Relaxed crystal structures

SrCa2P2 (P-3m1), relaxed in HSEsol:
{"group": "P-3m1", "cell": {"a": 4.668, "c": 7.39}, "sites": [["Sr", "1a", 0, 0, 0], ["Ca", "2d", "1/3", "2/3", 0.3524], ["P", "2d", "1/3", "2/3", 0.7564]]}

CaZn2P2 (P-3m1), relaxed in HSEsol:
{"group": "P-3m1", "cell": {"a": 3.997, "c": 6.756}, "sites": [["Ca", "1a", 0, 0, 0], ["Zn", "2d", "1/3", "2/3", 0.3673], ["P", "2d", "1/3", "2/3", 0.7382]]}

ZrCu2P2 (P-3m1), relaxed in HSEsol:
{"group": "P-3m1", "cell": {"a": 3.776, "c": 6.115}, "sites": [["Zr", "1a", 0, 0, 0], ["Cu", "2d", "1/3", "2/3", 0.3615], ["P", "2d", "1/3", "2/3", 0.7509]]}

Cu2SiP2 (I-42d), relaxed in HSEsol:
{"group": "I-42d", "cell": {"a": 6.263, "c": 7.884}, "sites": [["Si", "4a", 0, 0, 0], ["Cu", "8d", 0.5609, 0.25, 0.125], ["P", "8d", 0.1969, 0.25, 0.125]]}

CaBe2P2 (P-3m1), relaxed in HSEsol:
{"group": "P-3m1", "cell": {"a": 3.718, "c": 6.544}, "sites": [["Ca", "1a", 0, 0, 0], ["Be", "2d", "1/3", "2/3", 0.3766], ["P", "2d", "1/3", "2/3", 0.7162]]}

MgBe2P2 (P-3m1), relaxed in HSEsol:
{"group": "P-3m1", "cell": {"a": 3.624, "c": 6.164}, "sites": [["Mg", "1a", 0, 0, 0], ["Be", "2d", "1/3", "2/3", 0.373], ["P", "2d", "1/3", "2/3", 0.7327]]}

Mg2BeP2 (P21/c), relaxed in HSEsol:
{"group": "P2_1/c", "cell": {"a": 6.337, "b": 7.858, "c": 6.674, "beta": 89.21}, "sites": [["Mg", "4e", 0.0071, 0.8787, 0.7504], ["Mg", "4e", 0.3559, 0.3745, 0.0842], ["Be", "4e", 0.3723, 0.8702, 0.0816], ["P", "4e", 0.743, 0.8982, 0.0617], ["P", "4e", 0.751, 0.3577, 0.0974]]}

Mg2ZnP2 (P21/c), relaxed in HSEsol:
{"group": "P2_1/c", "cell": {"a": 6.459, "b": 8.047, "c": 6.94, "beta": 89.94}, "sites": [["Mg", "4e", 0.0058, 0.8739, 0.7544], ["Mg", "4e", 0.3572, 0.3739, 0.0845], ["Zn", "4e", 0.3697, 0.8729, 0.0829], ["P", "4e", 0.7644, 0.8838, 0.0758], ["P", "4e", 0.7588, 0.3684, 0.0894]]}

Mg2BeP2 (I41/acd), relaxed in r2SCAN:
{"group": "I4_1/acd", "origin": 2, "cell": {"a": 12.02, "c": 19.516}, "sites": [["Mg", "32g", 0.1348, 0.374, 0.2885], ["Mg", "16f", 0.0965, 0.3465, 0.125], ["Mg", "16f", 0.3413, 0.5913, 0.125], ["Be", "32g", 0.1053, 0.1315, 0.3036], ["P", "16d", 0, 0.25, 0.229], ["P", "16e", 0.2062, 0, 0.25], ["P", "32g", 0.2125, 0.2382, 0.3735]]}

MgZn2P2 (P42/nmc), relaxed in HSEsol:
{"group": "P4_2/nmc", "origin": 1, "cell": {"a": 8.142, "c": 11.497}, "sites": [["Mg", "8g", 0, 0.2259, 0.1111], ["Zn", "8g", 0, 0.2716, 0.3793], ["Zn", "8g", 0, 0.2478, 0.6385], ["P", "4c", 0, 0, 0.2576], ["P", "4d", 0, 0.5, 0.2451], ["P", "8f", 0.2613, 0.2613, 0]]}

BeZn2P2 (P42/nmc), relaxed in r2SCAN:
{"group": "P4_2/nmc", "origin": 1, "cell": {"a": 7.719, "c": 11.077}, "sites": [["Zn", "8g", 0, 0.2063, 0.1189], ["Zn", "8g", 0, 0.2898, 0.3798], ["Be", "8g", 0, 0.2517, 0.6263], ["P", "4c", 0, 0, 0.2757], ["P", "4d", 0, 0.5, 0.2251], ["P", "8f", 0.2511, 0.2511, 0]]}

MgZn2P2 (Ibca), relaxed in r2SCAN:
{"group": "Ibca", "cell": {"a": 11.433, "b": 11.448, "c": 11.747}, "sites": [["Mg", "16f", 0.3912, 0.1437, 0.3781], ["Zn", "16f", 0.1413, 0.3754, 0.3829], ["Zn", "16f", 0.3732, 0.3898, 0.1391], ["P", "8b", 0.25, 0.25, 0.25], ["P", "8c", 0.9923, 0, 0.25], ["P", "8d", 0.25, 0.9925, 0], ["P", "8e", 0, 0.25, 0.9711]]}

MgZn2P2 (I41/acd), relaxed in HSEsol:
{"group": "I4_1/acd", "origin": 2, "cell": {"a": 11.515, "c": 22.981}, "sites": [["Mg", "32g", 0.1142, 0.6383, 0.0698], ["Zn", "32g", 0.135, 0.3716, 0.0565], ["Zn", "32g", 0.1224, 0.1133, 0.0623], ["P", "16d", 0, 0.25, 0.0039], ["P", "16e", 0.25, 0.5064, 0], ["P", "32g", 0.2385, 0.2542, 0.1243]]}

MgZn2P2 (P42/nmc), relaxed in r2SCAN:
{"group": "P4_2/nmc", "origin": 1, "cell": {"a": 8.087, "c": 11.757}, "sites": [["Zn", "8g", 0, 0.2216, 0.1109], ["Mg", "8g", 0, 0.2833, 0.3734], ["Zn", "8g", 0, 0.2434, 0.6323], ["P", "4c", 0, 0, 0.252], ["P", "4d", 0, 0.5, 0.2235], ["P", "8f", 0.2495, 0.2495, 0]]}

Mg2ZnP2 (P3m1), relaxed in HSEsol:
{"group": "P3m1", "cell": {"a": 4.003, "c": 6.485}, "sites": [["Mg", "1a", 0, 0, 0], ["Zn", "1b", "1/3", "2/3", 0.3671], ["Mg", "1c", "2/3", "1/3", 0.6406], ["P", "1b", "1/3", "2/3", 0.7734], ["P", "1c", "2/3", "1/3", 0.2478]]}

Mg2ZnP2 (Cm), relaxed in HSEsol:
{"group": "Cm", "cell": {"a": 14.796, "b": 3.99, "c": 9.458, "beta": 103.77}, "sites": [["Mg", "2a", 0.5, 0, 0], ["Mg", "2a", 0.1929, 0, 0.3498], ["Mg", "2a", 0.8512, 0, 0.6785], ["Mg", "2a", 0.1855, 0, 1.0075], ["Mg", "2a", 0.1722, 0, 0.6859], ["Mg", "2a", 0.5102, 0, 0.3458], ["Zn", "2a", 0.8339, 0, 0.0257], ["Zn", "2a", 0.8644, 0, 0.3322], ["Zn", "2a", 0.5263, 0, 0.6604], ["P", "2a", 0.6616, 0, 0.5297], ["P", "2a", 0.3793, 0, 0.4847], ["P", "2a", 0.7115, 0, 0.1683], ["P", "2a", 0.3215, 0, 0.8739], ["P", "2a", 0.988, 0, 0.1855], ["P", "2a", 0.0355, 0, 0.8111]]}

Mg2ZnP2 (Pbcn), relaxed in r2SCAN:
{"group": "Pbcn", "cell": {"a": 9.642, "b": 6.3, "c": 6.315}, "sites": [["Mg", "8d", 0.8606, 0.6291, 0.0921], ["Zn", "4c", 0, 0.0328, 0.25], ["P", "8d", 0.1179, 0.7639, 0.0174]]}

MgZn2P2 (F-43m), relaxed in HSEsol:
{"group": "F-43m", "cell": {"a": 11.521}, "sites": [["Mg", "16e", 0.1094, 0.1094, 0.1094], ["Zn", "16e", 0.3783, 0.3783, 0.3783], ["Zn", "16e", 0.6356, 0.6356, 0.6356], ["P", "24f", 0.2611, 0, 0], ["P", "4c", 0.25, 0.25, 0.25], ["P", "4d", 0.75, 0.75, 0.75]]}

PtSi2P2 (P21/c), relaxed in HSEsol:
{"group": "P2_1/c", "cell": {"a": 4.788, "b": 4.842, "c": 7.119, "beta": 100.51}, "sites": [["Pt", "2a", 0, 0, 0], ["P", "4e", 0.2162, 0.68, 0.2461], ["Si", "4e", 0.3797, 0.3441, 0.0847]]}

Ag2SiP2 (I-42d), relaxed in HSEsol:
{"group": "I-42d", "cell": {"a": 6.504, "c": 8.447}, "sites": [["Si", "4a", 0, 0, 0], ["Ag", "8d", 0.5532, 0.25, 0.125], ["P", "8d", 0.1716, 0.25, 0.125]]}
